Relaxed structures from a DFT study of Sr on Si's site in SiC (P63mc)

They can include metastable forms and reference structures, such as a clean host or a free molecule. Learned potentials proposed many of the starting structures, and made any amorphous part.

A periodic cell (C48Si47Sr, charge +1, net moment 3 μB), relaxed in DD-RSH-CAM:
96
Lattice="0 0 10.0772 9.2335 5.3309 0 0 10.6619 0" pbc="T T T"
Si 1.582 2.748 0.005
Si 3.078 5.333 0.009
Si 1.581 7.922 0
Si 7.649 8.071 -0.001
Si 3.168 10.658 0.005
Si 6.156 10.662 0.009
Si 7.656 13.252 -0.001
C 1.537 2.668 1.891
C 4.615 2.666 1.88
C 3.076 5.331 1.889
C 6.153 5.33 1.888
C 1.54 7.996 1.888
C 4.618 7.995 1.88
C 7.694 8 1.888
C 3.077 10.662 1.891
C 6.153 10.662 1.889
C 9.231 10.665 1.879
C 7.692 13.326 1.888
C 9.232 5.331 2.314
Si 3.079 1.78 2.52
Si 4.606 4.437 2.519
Si 1.536 4.456 2.52
Si 3.086 7.103 2.519
Si 6.152 7.109 2.519
Si 4.623 9.766 2.52
Si 7.692 9.785 2.519
Si 6.144 12.434 2.519
Si 9.232 12.436 2.52
Si 7.644 4.414 2.587
Si 9.229 7.163 2.589
Si 1.584 9.744 2.589
C 3.073 1.776 4.41
C 4.607 4.436 4.403
C 1.537 4.456 4.404
C -0.001 7.113 4.411
C 3.089 7.104 4.404
C 6.159 7.106 4.41
C 4.626 9.766 4.404
C 7.695 9.786 4.403
C 6.144 12.435 4.403
C 0 1.805 4.472
C 7.671 4.429 4.472
C 1.562 9.761 4.473
Si 1.55 2.693 5.035
Si 4.613 2.665 5.034
Si -0.001 5.337 5.034
Si 3.078 5.332 5.03
Si 6.129 5.329 5.037
Si 1.555 7.975 5.036
Si 4.622 7.994 5.034
Si 7.683 8.022 5.037
Si 3.106 10.66 5.034
Si 6.156 10.663 5.03
Si 7.679 13.306 5.037
Si -0.001 0.001 5.059
C 1.546 2.695 6.904
C 4.614 2.665 6.923
C 0 5.335 6.923
C 3.078 5.331 6.913
C 6.127 5.323 6.905
C 1.561 7.977 6.904
C 4.619 7.996 6.923
C 7.689 8.026 6.905
C 3.106 10.654 6.903
C 6.155 10.663 6.914
C 7.673 13.308 6.906
C 9.232 5.331 7.014
Si 1.607 0.928 7.494
Si 0 3.56 7.544
Si 6.153 3.553 7.543
Si 7.625 6.261 7.508
Si 0.001 8.805 7.507
Si 3.082 8.883 7.544
Si 3.088 3.566 7.551
Si 1.545 6.208 7.552
Si 4.603 6.223 7.553
Si 6.148 8.897 7.553
Si 7.69 11.537 7.553
Si 4.631 11.554 7.551
C 1.927 1.113 9.31
C 7.325 6.438 9.316
C 0.005 8.454 9.315
C 3.116 3.592 9.448
C 6.169 3.562 9.444
C 1.556 6.167 9.447
C 4.557 6.232 9.448
C 3.069 8.89 9.444
C 6.117 8.929 9.447
C 9.232 8.875 9.445
C 7.676 11.493 9.449
C 4.666 11.565 9.447
Sr 0.013 0.006 10.012
Si 4.624 2.671 10.072
Si 6.07 5.336 10.076
Si 4.61 7.998 10.071
Si 9.231 10.656 10.071

A periodic cell (C48Si47Sr, net moment 2 μB), relaxed in DD-RSH-CAM:
96
Lattice="0 0 10.0772 9.2335 5.3309 0 0 10.6619 0" pbc="T T T"
Si 1.583 2.747 0.017
Si 4.629 2.675 0.001
Si 3.077 5.333 0.018
Si 6.075 5.346 0.007
Si 1.575 7.919 0.009
Si 4.608 8 -0.001
Si 7.643 8.064 0.007
Si 3.17 10.66 0.017
Si 6.155 10.663 0.018
Si 9.23 10.652 0
Si 7.662 13.251 0.01
C 1.537 2.665 1.898
C 4.619 2.668 1.885
C 3.075 5.331 1.897
C 6.156 5.331 1.895
C 1.536 8 1.895
C 4.614 7.996 1.885
C 7.695 7.995 1.894
C 3.075 10.661 1.898
C 6.153 10.662 1.897
C 9.23 10.661 1.885
C 7.694 13.33 1.896
C 9.231 5.331 2.183
Si 3.079 1.778 2.52
Si 1.533 4.447 2.524
Si 4.614 4.442 2.521
Si 3.076 7.109 2.521
Si 6.154 7.108 2.52
Si 4.617 9.768 2.523
Si 7.693 9.773 2.521
Si 6.152 12.44 2.522
Si 9.231 12.438 2.521
Si 7.703 4.45 2.575
Si 9.229 7.094 2.574
Si 1.523 9.78 2.574
C 3.073 1.775 4.414
C 4.604 4.436 4.407
C 1.537 4.459 4.408
C 3.089 7.102 4.408
C 6.159 7.106 4.415
C 4.629 9.764 4.408
C 7.694 9.788 4.407
C 6.143 12.434 4.408
C 9.232 12.445 4.415
C 0 1.815 4.468
C 7.659 4.424 4.47
C 1.571 9.756 4.469
Si 1.542 2.691 5.033
Si 4.612 2.664 5.035
Si 3.078 5.332 5.033
Si 6.134 5.323 5.038
Si 9.231 5.331 5.027
Si 1.557 7.983 5.036
Si 4.623 7.992 5.037
Si 7.691 8.02 5.036
Si 3.101 10.652 5.033
Si 6.156 10.663 5.033
Si 9.232 10.67 5.036
Si 7.676 13.315 5.038
C 1.55 2.699 6.904
C 4.615 2.665 6.927
C -0.001 5.332 6.928
C 3.078 5.33 6.919
C 6.123 5.324 6.907
C 1.564 7.971 6.906
C 4.617 7.996 6.928
C 7.684 8.032 6.905
C 3.112 10.656 6.904
C 6.154 10.663 6.919
C 7.67 13.303 6.908
C 9.231 5.331 7.006
Si 1.611 0.931 7.487
Si 0 3.555 7.548
Si 6.155 3.555 7.549
Si 7.616 6.268 7.511
Si 0.002 8.795 7.505
Si 3.079 8.885 7.548
Si 3.09 3.566 7.558
Si 1.545 6.206 7.559
Si 4.604 6.222 7.561
Si 6.147 8.897 7.561
Si 7.69 11.537 7.559
Si 4.632 11.555 7.558
C 1.953 1.128 9.303
C 7.31 6.449 9.314
C 0.006 8.429 9.31
C 6.174 3.566 9.449
C 3.066 8.891 9.448
C 9.231 8.871 9.448
C 3.119 3.594 9.454
C 1.557 6.162 9.453
C 4.551 6.232 9.455
C 6.114 8.935 9.454
C 7.674 11.49 9.454
C 4.669 11.568 9.454
Sr 0.021 10.668 9.879

A periodic cell (C48Si47Sr, charge -1, net moment 1 μB), relaxed in DD-RSH-CAM:
96
Lattice="0 0 10.0772 9.2335 5.3309 0 0 10.6619 0" pbc="T T T"
Si 3.084 5.321 0.015
Si 6.149 10.674 0.015
C 1.543 2.666 1.89
C 4.624 2.671 1.886
C 0.007 5.331 1.883
C 3.083 5.334 1.898
C 6.165 5.338 1.889
C 1.544 8.002 1.89
C 4.62 8.003 1.883
C 7.701 7.999 1.89
C 3.08 10.666 1.89
C 6.16 10.666 1.898
C 7.705 13.333 1.889
C 0.006 0.004 2.224
Si 3.078 1.778 2.517
Si 1.542 4.439 2.518
Si 4.621 4.443 2.518
Si 0.007 7.109 2.516
Si 3.084 7.112 2.517
Si 6.16 7.115 2.516
Si 4.615 9.779 2.518
Si 7.699 9.778 2.517
Si 6.157 12.444 2.518
Si 0.009 1.77 2.575
Si 7.708 4.451 2.584
Si 1.537 9.786 2.575
C 3.076 1.777 4.415
C 4.607 4.438 4.405
C 1.541 4.456 4.408
C 0.004 7.116 4.412
C 3.095 7.103 4.405
C 6.163 7.109 4.412
C 4.629 9.77 4.407
C 7.698 9.792 4.405
C 6.146 12.435 4.406
C 0 1.821 4.472
C 7.659 4.423 4.471
C 1.576 9.754 4.472
Si 0.001 0.001 5.036
Si 1.544 2.687 5.046
Si 4.612 2.664 5.037
Si 0.005 5.341 5.036
Si 3.08 5.332 5.034
Si 6.136 5.325 5.038
Si 1.563 7.985 5.037
Si 4.627 7.997 5.036
Si 7.696 8.025 5.037
Si 3.098 10.656 5.046
Si 6.157 10.664 5.034
Si 7.679 13.315 5.038
C 1.547 2.692 6.911
C 4.617 2.666 6.928
C 0.002 5.334 6.926
C 3.079 5.327 6.919
C 6.119 5.325 6.903
C 1.57 7.969 6.901
C 4.62 7.998 6.926
C 7.686 8.038 6.901
C 3.106 10.657 6.911
C 6.153 10.667 6.918
C 7.671 13.3 6.904
C 9.226 5.328 6.994
Si 6.159 3.557 7.546
Si 7.62 6.27 7.504
Si 0.006 8.797 7.503
Si 1.604 0.926 7.558
Si 0.005 3.554 7.551
Si 3.085 3.558 7.57
Si 1.548 6.207 7.562
Si 4.603 6.225 7.56
Si 3.081 8.89 7.551
Si 6.149 8.9 7.563
Si 7.692 11.537 7.561
Si 4.624 11.556 7.57
C 1.832 1.058 9.335
C 7.281 6.487 9.289
C 0.025 8.394 9.289
C 0.006 3.541 9.448
C 6.188 3.574 9.446
C 3.07 8.898 9.447
C 3.124 3.597 9.462
C 1.571 6.152 9.455
C 4.549 6.241 9.454
C 6.111 8.95 9.455
C 7.68 11.482 9.454
C 4.677 11.571 9.462
Sr 9.106 15.916 9.938
Si 1.592 2.679 10.061
Si 4.63 2.675 10.073
Si 0.008 5.313 10.071
Si 6.07 5.361 10.072
Si 1.585 7.915 10.072
Si 4.605 8.014 10.071
Si 7.644 8.078 10.072
Si 3.116 10.703 10.061
Si 7.677 13.239 10.072

A periodic cell (C48Si47Sr, charge -2), relaxed in DD-RSH-CAM:
96
Lattice="0 0 10.0772 9.2335 5.3309 0 0 10.6619 0" pbc="T T T"
Si 3.078 5.332 0.009
Si 6.156 10.664 0.009
C 1.536 2.663 1.884
C 4.619 2.667 1.882
C -0.001 5.33 1.882
C 3.077 5.332 1.893
C 6.159 5.33 1.883
C 1.539 8.001 1.883
C 4.615 7.997 1.882
C 7.697 7.994 1.882
C 3.074 10.662 1.884
C 6.156 10.662 1.893
C 7.697 13.331 1.883
C 0.001 0.001 2.305
Si 3.073 1.776 2.512
Si 1.537 4.442 2.511
Si 4.617 4.443 2.511
Si 0 7.113 2.512
Si 3.076 7.109 2.512
Si 6.158 7.106 2.512
Si 4.615 9.774 2.511
Si 7.694 9.772 2.511
Si 6.156 12.44 2.511
Si -0.001 1.774 2.588
Si 7.697 4.444 2.588
Si 1.536 9.776 2.587
C 3.071 1.775 4.411
C 4.604 4.435 4.402
C 1.537 4.457 4.402
C 0 7.115 4.411
C 3.09 7.102 4.403
C 6.16 7.105 4.411
C 4.628 9.766 4.402
C 7.694 9.788 4.402
C 6.143 12.433 4.402
C 7.652 4.418 4.476
C 9.232 7.157 4.477
C 1.581 9.75 4.477
Si 0 0.001 5.041
Si 1.539 2.691 5.046
Si 4.61 2.662 5.038
Si -0.001 5.34 5.037
Si 3.078 5.332 5.032
Si 6.134 5.319 5.046
Si 1.56 7.985 5.047
Si 4.624 7.993 5.038
Si 7.693 8.022 5.046
Si 3.1 10.651 5.047
Si 6.156 10.663 5.033
Si 7.674 13.315 5.046
C 1.548 2.7 6.903
C 4.614 2.665 6.927
C -0.001 5.334 6.926
C 3.077 5.332 6.915
C 6.12 5.323 6.902
C 1.563 7.971 6.904
C 4.619 7.995 6.926
C 7.683 8.032 6.903
C 3.112 10.654 6.904
C 6.156 10.663 6.916
C 7.67 13.303 6.903
C 9.232 5.331 6.979
Si 1.605 0.927 7.541
Si -0.001 3.55 7.549
Si 6.16 3.557 7.549
Si 7.627 6.26 7.539
Si 0.001 8.809 7.541
Si 3.075 8.887 7.549
Si 3.084 3.562 7.569
Si 1.543 6.211 7.569
Si 4.608 6.221 7.569
Si 6.15 8.894 7.569
Si 7.692 11.543 7.569
Si 4.627 11.553 7.569
C 1.907 1.101 9.293
C 7.323 6.437 9.291
C 0.003 8.462 9.295
C -0.001 3.535 9.445
C 6.176 3.567 9.445
C 3.062 8.895 9.445
C 3.131 3.609 9.46
C 1.563 6.147 9.46
C 4.543 6.237 9.46
C 6.104 8.944 9.46
C 7.675 11.481 9.46
C 4.691 11.57 9.46
Si 1.602 2.695 10.047
Sr 9.23 5.333 10.039
Si 6.097 5.372 10.046
Si 1.536 7.928 10.047
Si 7.631 8.03 10.046
Si 3.134 10.702 10.047
Si 7.702 13.26 10.047
Si 4.634 2.677 10.066
Si -0.001 5.311 10.066
Si 4.598 8.007 10.066

A periodic cell (C48Si47Sr, charge -1, net moment 1 μB), relaxed in DD-RSH-CAM:
96
Lattice="0 0 10.0772 9.2335 5.3309 0 0 10.6619 0" pbc="T T T"
Si 1.586 2.763 0.006
Si 3.069 5.331 0.013
Si 3.185 10.653 0.006
Si 6.151 10.656 0.013
C 1.528 2.655 1.891
C 4.612 2.664 1.884
C 3.068 5.324 1.895
C 6.149 5.327 1.89
C 1.529 7.993 1.888
C 4.605 7.992 1.885
C 7.687 7.991 1.888
C 3.062 10.658 1.891
C 6.144 10.658 1.895
C 9.223 10.656 1.885
C 7.687 13.325 1.89
C 9.22 5.325 2.247
Si 3.074 1.775 2.517
Si 1.526 4.443 2.519
Si 4.611 4.442 2.517
Si 3.066 7.104 2.516
Si 6.149 7.101 2.518
Si 4.61 9.764 2.519
Si 7.684 9.767 2.516
Si 6.151 12.437 2.517
Si 9.222 12.438 2.518
Si 7.688 4.44 2.578
Si 9.214 7.095 2.587
Si 1.517 9.764 2.587
C 3.068 1.772 4.412
C 4.599 4.434 4.406
C 1.532 4.456 4.405
C 3.083 7.1 4.406
C 6.154 7.103 4.415
C 4.624 9.762 4.405
C 7.689 9.784 4.406
C 6.138 12.43 4.406
C 9.227 12.442 4.416
C 7.651 4.419 4.474
C 9.227 7.15 4.475
C 1.571 9.749 4.475
Si 1.536 2.69 5.034
Si 4.609 2.662 5.033
Si 3.074 5.331 5.033
Si 6.131 5.319 5.045
Si 9.228 5.329 5.035
Si 1.552 7.979 5.047
Si 4.618 7.988 5.038
Si 7.685 8.018 5.047
Si 3.097 10.648 5.034
Si 6.153 10.66 5.032
Si 9.227 10.669 5.038
Si 7.671 13.314 5.045
C 1.55 2.706 6.901
C 4.616 2.666 6.923
C 3.076 5.334 6.918
C 6.122 5.322 6.907
C 1.556 7.972 6.91
C 4.616 7.994 6.928
C 7.681 8.026 6.91
C 3.118 10.652 6.901
C 6.156 10.66 6.917
C 9.23 10.664 6.928
C 7.67 13.305 6.907
C 0.001 0.001 6.993
Si 1.607 0.928 7.461
Si 7.62 6.259 7.55
Si 3.074 8.878 7.547
Si 9.225 8.885 7.547
Si 3.092 3.57 7.553
Si 6.16 3.557 7.553
Si 1.539 6.209 7.57
Si 4.608 6.22 7.571
Si 6.147 8.891 7.57
Si 7.69 11.544 7.571
Si 4.637 11.555 7.553
Si 9.23 14.134 7.551
C 2.009 1.16 9.264
C 7.358 6.404 9.322
C 9.224 13.836 9.323
C 3.127 3.592 9.45
C 6.169 3.563 9.447
C 3.05 8.886 9.445
C 9.221 8.861 9.445
C 4.672 11.574 9.449
C 1.552 6.145 9.461
C 4.543 6.223 9.463
C 6.098 8.936 9.461
C 7.661 11.486 9.462
Sr 0.12 0.071 9.976
Si 4.64 2.68 10.074
Si 6.101 5.359 10.059
Si 1.52 7.921 10.059
Si 4.595 7.992 10.071
Si 7.619 8.02 10.059
Si 9.218 10.647 10.071
Si 7.692 13.269 10.06

A periodic cell (C48Si47Sr, charge -1, net moment 1 μB), relaxed in HSE06:
96
Lattice="0 0 10.0772 9.2335 5.3309 0 0 10.6619 0" pbc="T T T"
Si 3.076 5.32 0.011
Si 6.047 5.326 0.004
Si 7.647 8.094 0.003
Si 6.164 10.671 0.011
C 1.546 2.658 1.891
C 0.008 5.325 1.885
C 3.085 5.325 1.893
C 6.164 5.323 1.888
C 1.549 7.991 1.891
C 4.622 7.993 1.884
C 7.705 7.991 1.888
C 3.086 10.655 1.891
C 6.163 10.656 1.893
C 4.626 13.321 1.885
C 7.704 13.322 1.892
C 0.012 10.653 2.249
Si 1.543 4.435 2.517
Si 4.616 4.43 2.518
Si 0.011 7.107 2.519
Si 3.082 7.102 2.517
Si 6.16 7.103 2.511
Si 4.621 9.77 2.517
Si 7.703 9.776 2.518
Si 3.082 12.428 2.518
Si 6.163 12.435 2.517
Si 0.014 1.763 2.583
Si 1.544 9.769 2.575
Si 7.712 15.096 2.584
C 4.606 4.428 4.404
C 1.541 4.45 4.406
C 0.006 7.112 4.417
C 3.095 7.098 4.406
C 6.165 7.101 4.406
C 4.633 9.762 4.406
C 7.701 9.789 4.404
C 3.076 12.431 4.416
C 6.15 12.431 4.407
C 0.002 1.815 4.472
C 1.58 9.748 4.473
C 7.662 15.081 4.472
Si 1.546 2.683 5.047
Si 0.007 5.338 5.039
Si 3.079 5.327 5.032
Si 6.134 5.315 5.029
Si 1.564 7.981 5.048
Si 4.626 7.991 5.035
Si 7.696 8.022 5.029
Si 3.102 10.647 5.047
Si 0.006 10.658 5.04
Si 6.159 10.662 5.033
Si 4.614 13.317 5.039
Si 7.683 13.311 5.048
C 1.549 2.692 6.91
C 0.003 5.33 6.929
C 3.078 5.324 6.917
C 6.116 5.321 6.894
C 1.564 7.972 6.91
C 4.622 7.992 6.925
C 7.681 8.034 6.894
C 3.109 10.649 6.91
C 6.158 10.664 6.917
C 4.617 13.323 6.93
C 7.676 13.303 6.912
C 9.227 5.333 6.995
Si 0.004 3.551 7.548
Si 7.625 6.259 7.464
Si 6.16 14.212 7.548
Si 3.087 3.556 7.569
Si 1.547 6.209 7.568
Si 4.599 6.219 7.556
Si 0.006 8.803 7.551
Si 3.079 8.883 7.554
Si 6.147 8.9 7.555
Si 4.626 11.548 7.569
Si 7.696 11.539 7.568
Si 1.611 11.586 7.552
C 7.23 6.49 9.267
C 0.018 8.499 9.324
C 1.873 11.727 9.323
C 0.01 3.531 9.447
C 3.077 8.886 9.448
C 6.185 14.222 9.448
C 3.131 3.593 9.461
C 1.571 6.155 9.459
C 4.552 6.236 9.451
C 6.111 8.934 9.451
C 7.687 11.486 9.46
C 4.684 11.556 9.46
Sr 9.106 5.395 9.98
Si 1.608 2.679 10.061
Si 0.013 5.316 10.072
Si 1.55 7.937 10.062
Si 4.603 8.003 10.073
Si 3.126 10.685 10.06
Si 4.636 13.323 10.072
Si 7.716 13.259 10.063

A periodic cell (C48Si47Sr, charge -1, net moment 1 μB), relaxed in DD-RSH-CAM:
96
Lattice="0 0 10.0772 9.2335 5.3309 0 0 10.6619 0" pbc="T T T"
Si 3.076 5.319 0.01
Si 6.047 5.327 0.003
Si 7.647 8.094 0.003
Si 6.164 10.671 0.011
C 1.546 2.658 1.891
C 0.008 5.326 1.885
C 3.085 5.325 1.893
C 6.164 5.322 1.889
C 1.549 7.992 1.891
C 4.622 7.993 1.884
C 7.705 7.991 1.888
C 3.086 10.655 1.891
C 6.163 10.656 1.893
C 4.626 13.321 1.885
C 7.704 13.322 1.892
C 0.013 10.653 2.251
Si 1.543 4.435 2.517
Si 4.615 4.43 2.518
Si 0.011 7.107 2.519
Si 3.082 7.102 2.517
Si 6.161 7.103 2.511
Si 4.621 9.77 2.517
Si 7.703 9.776 2.518
Si 3.081 12.428 2.518
Si 6.163 12.435 2.517
Si 0.014 1.763 2.583
Si 1.544 9.769 2.575
Si 7.712 15.096 2.584
C 4.606 4.428 4.404
C 1.541 4.45 4.406
C 0.006 7.112 4.417
C 3.095 7.098 4.406
C 6.165 7.101 4.407
C 4.633 9.762 4.406
C 7.701 9.789 4.404
C 3.076 12.43 4.416
C 6.15 12.431 4.407
C 0.002 1.815 4.472
C 1.58 9.748 4.473
C 7.662 15.081 4.472
Si 1.546 2.683 5.046
Si 0.007 5.338 5.039
Si 3.079 5.327 5.032
Si 6.134 5.315 5.029
Si 1.564 7.981 5.048
Si 4.626 7.991 5.035
Si 7.696 8.022 5.029
Si 3.102 10.647 5.047
Si 0.006 10.657 5.039
Si 6.159 10.662 5.033
Si 4.614 13.316 5.039
Si 7.683 13.311 5.048
C 1.548 2.692 6.91
C 0.003 5.33 6.929
C 3.078 5.324 6.917
C 6.116 5.321 6.894
C 1.564 7.972 6.91
C 4.622 7.992 6.925
C 7.681 8.034 6.895
C 3.109 10.649 6.909
C 6.158 10.664 6.917
C 4.617 13.323 6.93
C 7.676 13.304 6.912
C 9.227 5.333 6.996
Si 0.005 3.551 7.548
Si 7.625 6.259 7.464
Si 6.16 14.213 7.548
Si 3.086 3.556 7.569
Si 1.547 6.209 7.568
Si 4.599 6.219 7.556
Si 0.006 8.803 7.551
Si 3.079 8.883 7.554
Si 6.147 8.9 7.555
Si 4.626 11.548 7.569
Si 7.696 11.54 7.568
Si 1.611 11.586 7.552
C 7.23 6.49 9.267
C 0.019 8.499 9.324
C 1.873 11.727 9.323
C 0.01 3.531 9.447
C 3.077 8.886 9.448
C 6.185 14.222 9.448
C 3.13 3.593 9.462
C 1.571 6.156 9.459
C 4.551 6.236 9.451
C 6.111 8.935 9.451
C 7.687 11.486 9.46
C 4.684 11.556 9.461
Sr 9.106 5.394 9.98
Si 1.608 2.678 10.061
Si 0.013 5.316 10.072
Si 1.55 7.938 10.061
Si 4.603 8.003 10.073
Si 3.126 10.685 10.06
Si 4.636 13.323 10.072
Si 7.716 13.259 10.063
